Relaxed point defects in ZnTiO3 (R3c)

Each is one defect in a periodic cell, named by the atoms that it adds and removes. Nearby atoms may have rearranged, and its site needn't be the most stable one. Unless it was free, the lattice is the bulk crystal's, which may come from another functional.

Lu in place of one Ti atom (LuO48Ti15Zn16, charge +1), loosely relaxed in r2SCAN:
80
Lattice="-5.0826 -8.8034 0 -10.1652 0 0 -5.0826 -2.9345 -9.1681" pbc="T T T"
Zn -12.72 -7.332 -9.147
Zn -10.16 -2.96 -9.148
Ti -12.75 -10.227 -8.473
Ti -15.328 -6.082 -8.537
Ti -17.753 -10.273 -8.431
Ti -10.213 -5.854 -8.433
O -9.289 -10.321 -7.678
O -6.815 -6.167 -7.671
O -6.675 -2.792 -7.684
O -12.068 -8.733 -7.567
O -9.204 -7.151 -7.555
O -9.516 -4.343 -7.57
O -14.346 -10.469 -7.549
O -17.143 -8.792 -7.52
O -14.291 -7.248 -7.55
O -11.847 -6.029 -7.546
O -11.723 -2.805 -7.51
O -14.774 -4.625 -7.203
Zn -7.6 -4.444 -7.029
Zn -10.203 -8.682 -6.866
Zn -15.255 -8.842 -6.837
Zn -12.646 -4.403 -6.714
Ti -7.618 -7.356 -6.153
Ti -12.706 -7.331 -6.121
Ti -10.112 -2.963 -6.146
Lu -5.049 -2.685 -6.136
O -5.542 -4.757 -6.016
O -8.63 -8.658 -5.277
O -16.172 -7.592 -5.252
O -11.06 -7.457 -5.264
O -8.18 -5.773 -5.272
O -8.369 -3.188 -5.321
O -15.821 -10.263 -5.226
O -13.711 -8.629 -5.233
O -13.276 -5.837 -5.191
O -11.022 -4.263 -5.208
O -13.371 -3.128 -5.197
O -11 -9.948 -5.117
Zn -17.732 -10.21 -4.558
Zn -10.109 -5.893 -4.606
Zn -15.175 -5.981 -4.52
Zn -7.731 -1.463 -4.526
Ti -15.249 -8.807 -3.85
Ti -10.235 -8.79 -3.803
Ti -7.76 -4.389 -3.794
Ti -12.68 -4.342 -3.817
O -6.581 -5.677 -3.097
O -6.717 -9.002 -2.967
O -14.603 -7.296 -2.961
O -9.479 -7.207 -2.995
O -4.186 -4.562 -2.985
O -6.939 -2.897 -3.027
O -9.149 -1.321 -2.952
O -4.105 -1.297 -2.978
O -11.673 -5.704 -2.947
O -9.278 -4.526 -2.887
O -12.041 -2.877 -2.873
O -11.805 -8.923 -2.802
Zn -12.729 -7.255 -2.307
Zn -7.593 -7.303 -2.338
Zn -5.094 -2.902 -2.269
Zn -10.184 -2.869 -2.245
Ti -10.191 -5.945 -1.584
Ti -5.085 -5.816 -1.579
Ti -2.569 -1.457 -1.544
Ti -7.65 -1.421 -1.509
O -6.127 -7.133 -0.765
O -8.305 -8.735 -0.708
O -13.6 -6.059 -0.738
O -8.543 -6.04 -0.695
O -10.862 -4.406 -0.677
O -5.757 -4.34 -0.672
O -3.578 -2.765 -0.686
O -6.014 -1.663 -0.666
O -13.435 -8.803 -0.575
O -11.164 -7.22 -0.645
O -8.655 -2.772 -0.602
O -11.077 -1.655 -0.632
Zn -5.19 -8.732 -0.1
Zn -2.631 -4.403 -0.028

Lu in place of one Ti atom (LuO48Ti15Zn16, charge +3), loosely relaxed in r2SCAN:
80
Lattice="-5.0826 -8.8034 0 -10.1652 0 0 -5.0826 -2.9345 -9.1681" pbc="T T T"
Zn -12.708 -7.349 -9.165
Zn -7.644 -7.288 -9.153
Zn -15.24 -11.703 -9.146
Ti -12.718 -10.284 -8.457
Ti -17.727 -10.188 -8.501
Ti -10.165 -5.819 -8.481
Ti -15.245 -5.894 -8.407
O -9.24 -10.121 -7.743
O -6.726 -2.843 -7.665
O -14.366 -10.472 -7.558
O -17.103 -8.683 -7.554
O -14.23 -7.249 -7.56
O -9.064 -7.059 -7.572
O -14.35 -4.512 -7.639
O -9.548 -4.306 -7.552
O -11.759 -2.749 -7.56
O -12.043 -8.802 -7.534
O -11.754 -6.134 -7.543
O -6.655 -5.956 -7.408
Zn -10.155 -8.562 -7.016
Zn -15.246 -8.816 -6.886
Zn -12.55 -4.475 -6.821
Zn -7.706 -4.35 -6.845
Lu -4.846 -2.87 -6.557
Ti -12.753 -7.39 -6.157
Ti -10.186 -2.898 -6.159
Ti -7.592 -7.311 -6.136
O -15.904 -10.187 -5.266
O -13.708 -8.688 -5.25
O -8.662 -8.692 -5.285
O -11.038 -7.685 -5.294
O -13.358 -5.874 -5.256
O -11.115 -4.309 -5.293
O -16.142 -7.492 -5.228
O -8.265 -5.794 -5.216
O -13.382 -3.17 -5.216
O -8.601 -3.115 -5.199
O -6.189 -3.86 -5.054
O -6.024 -2.412 -4.852
Zn -17.77 -10.251 -4.575
Zn -10.203 -5.926 -4.639
Zn -15.174 -5.928 -4.438
Zn -7.765 -1.489 -4.439
Ti -15.282 -8.794 -3.871
Ti -12.669 -4.362 -3.859
Ti -10.075 -8.699 -3.807
Ti -7.736 -4.444 -3.745
O -11.785 -9.104 -3.07
O -6.719 -8.995 -2.957
O -11.665 -5.791 -3.035
O -6.595 -5.734 -3.035
O -4.196 -4.586 -3.012
O -9.196 -1.32 -2.955
O -4.089 -1.336 -3.01
O -14.578 -7.322 -2.939
O -9.461 -7.27 -2.946
O -9.348 -4.582 -2.904
O -12.029 -2.912 -2.905
O -7.083 -3.016 -2.721
Zn -12.668 -7.382 -2.355
Zn -5.125 -2.923 -2.401
Zn -7.581 -7.306 -2.245
Zn -10.175 -2.907 -2.21
Ti -5.034 -5.808 -1.553
Ti -2.59 -1.473 -1.566
Ti -10.198 -5.821 -1.542
Ti -7.607 -1.512 -1.52
O -13.548 -5.985 -0.773
O -13.344 -8.709 -0.734
O -8.305 -8.741 -0.722
O -11.159 -7.201 -0.715
O -6.096 -7.152 -0.732
O -8.542 -6.045 -0.692
O -8.65 -2.81 -0.677
O -3.56 -2.772 -0.696
O -11.085 -1.675 -0.67
O -5.721 -4.351 -0.639
O -10.854 -4.349 -0.617
O -5.987 -1.625 -0.641
Zn -15.26 -8.784 -0.541

Lu in place of one Ti atom (LuO48Ti15Zn16, charge +2, atomic moments summing to 0.9 μB), loosely relaxed in r2SCAN:
80
Lattice="-5.0826 -8.8034 0 -10.1652 0 0 -5.0826 -2.9345 -9.1681" pbc="T T T"
Zn -12.72 -7.339 -9.152
Zn -7.724 -7.343 -9.166
Zn -10.168 -2.965 -9.147
Ti -15.324 -6.101 -8.565
Ti -12.75 -10.237 -8.467
Ti -17.758 -10.28 -8.428
Ti -10.226 -5.861 -8.432
O -9.292 -10.328 -7.664
O -6.832 -6.149 -7.671
O -6.674 -2.811 -7.673
O -12.072 -8.74 -7.564
O -9.535 -4.343 -7.571
O -14.347 -10.469 -7.539
O -17.151 -8.777 -7.523
O -14.301 -7.248 -7.541
O -9.211 -7.156 -7.546
O -11.861 -6.034 -7.548
O -11.72 -2.796 -7.507
O -14.734 -4.631 -7.221
Zn -7.633 -4.442 -7.036
Zn -10.206 -8.691 -6.857
Zn -15.262 -8.845 -6.834
Zn -12.614 -4.406 -6.699
Ti -12.71 -7.355 -6.128
Ti -7.627 -7.363 -6.139
O -5.474 -4.83 -6.07
Ti -10.107 -2.957 -6.147
Lu -5.062 -2.695 -6.132
O -8.63 -8.659 -5.263
O -16.167 -7.593 -5.255
O -11.063 -7.45 -5.263
O -8.171 -5.767 -5.271
O -8.366 -3.192 -5.325
O -15.83 -10.267 -5.223
O -13.714 -8.638 -5.233
O -13.28 -5.854 -5.176
O -11.032 -4.276 -5.215
O -13.374 -3.148 -5.205
O -10.995 -9.939 -5.129
Zn -10.102 -5.894 -4.598
Zn -17.745 -10.223 -4.549
Zn -15.152 -6.009 -4.503
Zn -7.725 -1.464 -4.522
Ti -15.26 -8.824 -3.852
Ti -10.234 -8.795 -3.797
Ti -12.679 -4.35 -3.801
Ti -7.76 -4.391 -3.789
O -6.573 -5.682 -3.104
O -6.721 -9.008 -2.962
O -14.606 -7.295 -2.967
O -9.476 -7.206 -2.997
O -4.193 -4.567 -2.991
O -6.94 -2.899 -3.031
O -9.152 -1.323 -2.95
O -4.111 -1.304 -2.973
O -11.675 -5.708 -2.941
O -9.287 -4.529 -2.888
O -12.045 -2.878 -2.871
O -11.809 -8.927 -2.803
Zn -12.733 -7.261 -2.305
Zn -7.588 -7.308 -2.335
Zn -10.186 -2.87 -2.255
Zn -5.097 -2.91 -2.265
Ti -10.189 -5.961 -1.584
Ti -5.088 -5.818 -1.573
Ti -2.576 -1.462 -1.535
Ti -7.651 -1.423 -1.507
O -6.131 -7.141 -0.762
O -8.307 -8.743 -0.694
O -13.601 -6.058 -0.736
O -8.544 -6.048 -0.69
O -10.873 -4.414 -0.669
O -5.759 -4.346 -0.67
O -3.583 -2.775 -0.68
O -6.018 -1.672 -0.665
O -13.437 -8.804 -0.57
O -11.166 -7.225 -0.643
O -8.662 -2.784 -0.608
O -11.076 -1.664 -0.629
Zn -5.192 -8.738 -0.101

Lu in place of one Ti atom (LuO114Ti37Zn38, charge -1), loosely relaxed in r2SCAN:
190
Lattice="7.6239 10.2706 4.584 12.7066 -1.4672 -4.584 -5.0826 11.7378 -4.584" pbc="T T T"
O 8.36 8.799 -7.656
O 5.982 10.368 -7.656
O 8.53 11.644 -7.655
Zn 5.065 8.759 -6.851
Zn 10.213 8.81 -6.852
Zn 7.593 13.243 -6.851
Lu 7.623 10.271 -6.154
Ti 10.163 5.87 -6.141
Ti 2.544 10.271 -6.141
Ti 10.164 14.669 -6.142
O 12.054 2.975 -5.264
O 9.177 4.542 -5.265
O 6.705 5.652 -5.266
O 11.803 5.664 -5.268
O 4.366 7.333 -5.252
O 9.517 7.373 -5.257
O 11.797 8.917 -5.252
O 1.545 8.955 -5.268
O -0.908 10.082 -5.264
O 4.168 10.079 -5.258
O 1.887 11.79 -5.265
O 12.084 11.784 -5.265
O 4.084 13.375 -5.265
O 9.187 13.359 -5.258
O 11.809 14.479 -5.265
O 6.71 14.56 -5.252
O 9.525 16.193 -5.268
O 11.727 17.754 -5.264
O 6.501 8.761 -5.209
O 9.492 10.052 -5.209
O 6.879 11.998 -5.209
Zn 10.164 2.933 -4.577
Zn 2.51 7.338 -4.563
Zn 7.636 7.289 -4.571
Zn 12.721 7.308 -4.563
Zn 0 11.739 -4.577
Zn 5.036 11.749 -4.568
Zn 10.2 11.771 -4.57
Zn 12.708 16.139 -4.577
Zn 7.642 16.165 -4.563
Ti 10.141 0.007 -3.872
Ti 7.618 4.398 -3.854
Ti 12.706 4.4 -3.854
Ti -0.002 8.803 -3.854
Ti -2.524 13.222 -3.872
Ti 2.54 13.211 -3.855
Ti 12.712 13.202 -3.854
Ti 10.166 17.607 -3.854
Ti 15.253 17.582 -3.872
Ti 5.114 8.778 -3.845
Ti 10.17 8.842 -3.845
Ti 7.587 13.189 -3.845
O 8.51 -0.187 -2.982
O 5.742 1.516 -2.971
O 10.797 1.527 -2.982
O 3.528 3.076 -2.979
O 8.6 3.087 -2.973
O 13.693 3.081 -2.972
O 5.982 4.208 -2.972
O 11.061 4.22 -2.982
O 3.184 5.896 -2.959
O 8.272 5.919 -2.978
O 13.371 5.908 -2.974
O 0.972 7.474 -2.974
O 11.18 7.475 -2.978
O -1.637 8.609 -2.972
O 3.425 8.588 -2.979
O 8.526 8.613 -2.971
O 13.633 8.612 -2.959
O 0.665 10.319 -2.982
O 5.738 10.318 -2.971
O 15.902 10.32 -2.98
O -1.536 11.894 -2.981
O 3.532 11.884 -2.977
O 8.608 11.88 -2.97
O 13.695 11.88 -2.972
O 0.914 13.017 -2.973
O 11.068 13.007 -2.977
O 16.147 13.018 -2.971
O -1.875 14.732 -2.982
O 3.195 14.723 -2.972
O 8.267 14.748 -2.979
O 13.357 14.708 -2.973
O 0.984 16.278 -2.971
O 6.056 16.303 -2.959
O 11.146 16.273 -2.982
O 16.238 16.266 -2.982
O 3.442 17.415 -2.979
O 8.528 17.429 -2.974
O 13.61 17.391 -2.981
O 10.816 19.12 -2.972
O 6.044 7.464 -2.905
O 10.844 10.305 -2.906
O 5.984 13.042 -2.905
Zn 7.627 1.473 -2.284
Zn -0.004 5.863 -2.286
Zn 5.066 5.852 -2.271
Zn 10.168 5.888 -2.299
Zn 15.254 5.868 -2.286
Zn 2.557 10.258 -2.299
Zn 7.624 10.27 -2.279
Zn 12.729 10.264 -2.271
Zn 0.004 14.667 -2.284
Zn 5.077 14.695 -2.272
Zn 10.147 14.665 -2.299
Zn 15.241 14.671 -2.284
Zn 7.621 19.08 -2.286
Ti 0.005 2.936 -1.565
Ti 5.084 2.936 -1.567
Ti 10.17 2.954 -1.554
Ti 2.547 7.342 -1.567
Ti 7.617 7.335 -1.556
Ti 12.698 7.337 -1.567
Ti 17.784 7.34 -1.566
Ti 0.015 11.722 -1.555
Ti 5.085 11.743 -1.556
Ti 10.169 11.731 -1.556
Ti 15.245 11.738 -1.567
Ti 2.542 16.136 -1.567
Ti 7.627 16.131 -1.567
Ti 12.686 16.133 -1.555
Ti 5.081 20.535 -1.565
O 1.894 0.051 -0.701
O 4.105 1.61 -0.694
O 6.716 2.749 -0.678
O 1.661 2.759 -0.721
O 4.43 4.449 -0.683
O 9.501 4.469 -0.689
O 1.55 6.015 -0.685
O 6.646 6.011 -0.665
O 11.721 6.02 -0.677
O 4.175 7.137 -0.673
O 14.347 7.138 -0.685
O 9.264 7.152 -0.684
O 1.895 8.847 -0.677
O 6.974 8.852 -0.676
O 12.063 8.85 -0.673
O 17.111 8.862 -0.721
O 4.104 10.409 -0.684
O 9.178 10.416 -0.676
O 14.263 10.415 -0.683
O 19.34 10.417 -0.702
O 1.662 11.545 -0.69
O 6.721 11.543 -0.676
O 11.802 11.553 -0.665
O 16.884 11.553 -0.695
O 4.424 13.247 -0.664
O 9.505 13.249 -0.684
O 14.593 13.244 -0.678
O 1.564 14.818 -0.678
O 6.635 14.824 -0.673
O 11.71 14.796 -0.689
O 4.18 15.947 -0.683
O 9.257 15.944 -0.677
O 1.884 17.648 -0.694
O 6.976 17.659 -0.685
O 4.101 19.19 -0.721
O 1.639 20.343 -0.702
Zn 2.538 4.411 0
Zn 7.624 4.401 0.003
Zn 5.084 8.796 -0.007
Zn 10.171 8.807 -0.007
Zn 15.242 8.795 0
Zn 2.542 13.205 0.003
Zn 7.618 13.207 -0.007
Zn 12.707 13.204 0.003
Zn 5.093 17.605 0
Ti 5.083 5.866 0.735
Ti 10.164 5.874 0.727
Ti 2.546 10.268 0.727
Ti 7.624 10.27 0.732
Ti 12.707 10.272 0.735
Ti 5.08 14.672 0.735
Ti 10.16 14.668 0.727
O 3.447 5.678 1.612
O 5.736 7.383 1.605
O 10.822 7.395 1.599
O 3.535 8.939 1.599
O 8.61 8.949 1.606
O 13.69 8.949 1.612
O 5.987 10.077 1.606
O 11.069 10.079 1.606
O 8.275 11.785 1.605
O 6.067 13.349 1.606
O 8.516 14.478 1.599
O 5.735 16.184 1.612
Zn 7.624 7.336 2.281
Zn 5.082 11.738 2.281
Zn 10.165 11.738 2.282
Zn 7.624 10.27 4.534
